Relaxed surfaces of CuGaLa4As2F2 (P-6m2)

Miller indices refer to the conventional cell with roughly a = 4.3 Å, c = 29.6 Å. A slab's termination, or an adsorbate's site, needn't be the most stable one. Unless it was free, the lattice is the bulk crystal's, which may come from another functional.

A (0001) slab with As4Cu4F8La10 beyond the crystal's formula (As12Cu8F16Ga4La26), relaxed in r2SCAN:
66
Lattice="4.2588 0 0 0 7.3765 0 0 0 64.082" pbc="T T F"
La 2.129 6.613 8.022
F 0 5.655 8.77
F 2.129 1.228 8.93
F 2.129 6.23 10.341
F 0 2.878 10.556
La 2.129 1.678 11.37
La 0 5.191 11.424
As 0 0.345 13.039
As 2.129 4.035 13.153
La 0 2.801 15.049
La 2.129 6.525 15.004
Cu 0 0.048 17.032
Cu 2.129 3.74 17.039
Cu 2.129 1.284 17.066
Cu 0 4.978 17.059
La 0 2.234 19.064
La 2.129 5.924 19.057
As 2.129 3.461 20.999
As 0 7.149 20.999
La 2.129 1.002 22.679
La 0 4.692 22.68
F 0 2.237 23.726
F 2.129 5.923 23.725
F 2.129 1.002 25.172
F 0 4.691 25.172
La 0 2.235 26.238
La 2.129 5.923 26.238
As 2.129 3.464 27.909
As 0 7.152 27.909
La 2.129 1.005 29.787
La 0 4.693 29.787
Ga 0 2.234 32.041
Ga 2.129 3.464 32.041
Ga 2.129 5.923 32.041
Ga 0 7.152 32.041
La 2.129 1.005 34.295
La 0 4.693 34.295
As 2.129 3.464 36.173
As 0 7.152 36.173
La 0 2.235 37.844
La 2.129 5.923 37.844
F 2.129 1.002 38.91
F 0 4.691 38.91
F 0 2.237 40.356
F 2.129 5.923 40.357
La 2.129 1.002 41.403
La 0 4.692 41.402
As 2.129 3.461 43.083
As 0 7.149 43.083
La 0 2.234 45.018
La 2.129 5.924 45.025
Cu 0 0.048 47.05
Cu 2.129 1.284 47.016
Cu 2.129 3.74 47.043
Cu 0 4.978 47.023
La 0 2.801 49.033
La 2.129 6.525 49.078
As 2.129 4.035 50.929
As 0 0.345 51.043
La 2.129 1.678 52.712
La 0 5.191 52.658
F 0 2.878 53.526
F 2.129 6.23 53.741
F 2.129 1.228 55.152
F 0 5.655 55.312
La 2.129 6.613 56.06

A (0001) slab with Cu2La2 beyond the crystal's formula (As4Cu4F4Ga2La10), relaxed in r2SCAN:
24
Lattice="4.2588 0 0 -2.1294 3.6883 0 0 0 49.7404" pbc="T T F"
La 0 2.459 8.178
Cu 0 0 9.866
Cu 2.129 1.229 9.868
La 0 2.459 11.89
As 0 0 13.828
La 2.129 1.229 15.508
F 0 2.459 16.559
F 2.129 1.229 18.003
La 0 2.459 19.063
As 0 0 20.738
La 2.129 1.229 22.614
Ga 0 0 24.87
Ga 0 2.459 24.87
La 2.129 1.229 27.126
As 0 0 29.002
La 0 2.459 30.677
F 2.129 1.229 31.737
F 0 2.459 33.182
La 2.129 1.229 34.232
As 0 0 35.912
La 0 2.459 37.85
Cu 0 0 39.874
Cu 2.129 1.229 39.872
La 0 2.459 41.562

A (0001) slab with As4F8Ga4La10 beyond the crystal's formula (As12Cu4F16Ga8La26), relaxed in r2SCAN:
66
Lattice="4.2588 0 0 0 7.3765 0 0 0 64.3849" pbc="T T F"
La 2.129 1.121 7.971
F 0 2.07 8.699
F 2.129 6.506 8.87
F 2.129 1.508 10.283
F 0 4.849 10.495
La 2.129 6.047 11.32
La 0 2.537 11.383
As 0 7.374 12.984
As 2.129 3.69 13.101
La 2.129 1.206 14.899
La 0 4.936 14.941
Ga 0 0.001 17.175
Ga 0 2.457 17.157
Ga 2.129 3.684 17.189
Ga 2.129 6.145 17.189
La 2.129 1.227 19.43
La 0 4.917 19.434
As 0 0 21.311
As 2.129 3.686 21.312
La 0 2.458 22.984
La 2.129 6.145 22.983
F 2.129 1.226 24.046
F 0 4.916 24.046
F 0 2.457 25.492
F 2.129 6.144 25.491
La 2.129 1.228 26.541
La 0 4.916 26.541
As 2.129 3.686 28.226
As 0 7.375 28.226
La 0 2.457 30.153
La 2.129 6.146 30.153
Cu 2.129 1.227 32.192
Cu 2.129 3.687 32.192
Cu 0 4.915 32.192
Cu 0 7.375 32.192
La 0 2.457 34.232
La 2.129 6.146 34.232
As 2.129 3.686 36.159
As 0 7.375 36.159
La 2.129 1.228 37.844
La 0 4.916 37.844
F 0 2.457 38.893
F 2.129 6.144 38.894
F 2.129 1.226 40.339
F 0 4.916 40.339
La 0 2.458 41.401
La 2.129 6.145 41.402
As 0 0 43.074
As 2.129 3.686 43.073
La 2.129 1.227 44.954
La 0 4.917 44.951
Ga 0 0.001 47.21
Ga 0 2.457 47.228
Ga 2.129 3.684 47.196
Ga 2.129 6.145 47.196
La 0 4.936 49.444
La 2.129 1.206 49.486
As 2.129 3.69 51.284
As 0 7.374 51.401
La 0 2.537 53.002
La 2.129 6.047 53.065
F 0 4.849 53.89
F 2.129 1.508 54.102
F 2.129 6.506 55.515
F 0 2.07 55.686
La 2.129 1.121 56.414

A (0001) slab with Ga2La2 beyond the crystal's formula (As4Cu2F4Ga4La10), relaxed in r2SCAN:
24
Lattice="4.2588 0 0 -2.1294 3.6883 0 0 0 50.1739" pbc="T T F"
La 2.129 1.229 7.929
Ga 0 0 9.786
Ga 0 2.459 10.266
La 2.129 1.229 12.319
As 0 0 14.207
La 0 2.459 15.882
F 2.129 1.229 16.941
F 0 2.459 18.391
La 2.129 1.229 19.437
As 0 0 21.124
La 0 2.459 23.049
Cu 0 0 25.087
Cu 2.129 1.229 25.087
La 0 2.459 27.125
As 0 0 29.05
La 2.129 1.229 30.736
F 0 2.459 31.783
F 2.129 1.229 33.233
La 0 2.459 34.292
As 0 0 35.967
La 2.129 1.229 37.855
Ga 0 2.459 39.908
Ga 0 0 40.388
La 2.129 1.229 42.245

A (0001) slab with As2F2Ga2La4 beyond the crystal's formula (As6Cu2F6Ga4La12), relaxed in r2SCAN:
30
Lattice="4.2588 0 0 -2.1294 3.6883 0 0 0 59.3989" pbc="T T F"
F 2.129 1.229 7.91
La 0 2.459 8.89
As 0 0 10.558
La 2.129 1.229 12.439
Ga 0 0 14.694
Ga 0 2.459 14.687
La 2.129 1.229 16.946
As 0 0 18.823
La 0 2.459 20.495
F 2.129 1.229 21.556
F 0 2.459 23.003
La 2.129 1.229 24.05
As 0 0 25.736
La 0 2.459 27.662
Cu 0 0 29.699
Cu 2.129 1.229 29.699
La 0 2.459 31.737
As 0 0 33.663
La 2.129 1.229 35.348
F 0 2.459 36.396
F 2.129 1.229 37.843
La 0 2.459 38.904
As 0 0 40.576
La 2.129 1.229 42.453
Ga 0 0 44.704
Ga 0 2.459 44.712
La 2.129 1.229 46.96
As 0 0 48.84
La 0 2.459 50.509
F 2.129 1.229 51.489

A (0001) slab with As4F4Ga2La8 beyond the crystal's formula (As8Cu2F8Ga4La16), relaxed in r2SCAN:
38
Lattice="4.2588 0 0 -2.1294 3.6883 0 0 0 71.6098" pbc="T T F"
La 0 2.459 7.948
As 0 0 9.709
La 2.129 1.229 11.418
F 0 2.459 12.496
F 2.129 1.229 13.932
La 0 2.459 14.976
As 0 0 16.658
La 2.129 1.229 18.536
Ga 0 0 20.794
Ga 0 2.459 20.79
La 2.129 1.229 23.047
As 0 0 24.926
La 0 2.459 26.598
F 2.129 1.229 27.661
F 0 2.459 29.107
La 2.129 1.229 30.155
As 0 0 31.841
La 0 2.459 33.767
Cu 0 0 35.805
Cu 2.129 1.229 35.805
La 0 2.459 37.843
As 0 0 39.769
La 2.129 1.229 41.454
F 0 2.459 42.503
F 2.129 1.229 43.949
La 0 2.459 45.012
As 0 0 46.684
La 2.129 1.229 48.562
Ga 0 0 50.816
Ga 0 2.459 50.819
La 2.129 1.229 53.073
As 0 0 54.952
La 0 2.459 56.634
F 2.129 1.229 57.677
F 0 2.459 59.114
La 2.129 1.229 60.191
As 0 0 61.901
La 0 2.459 63.661
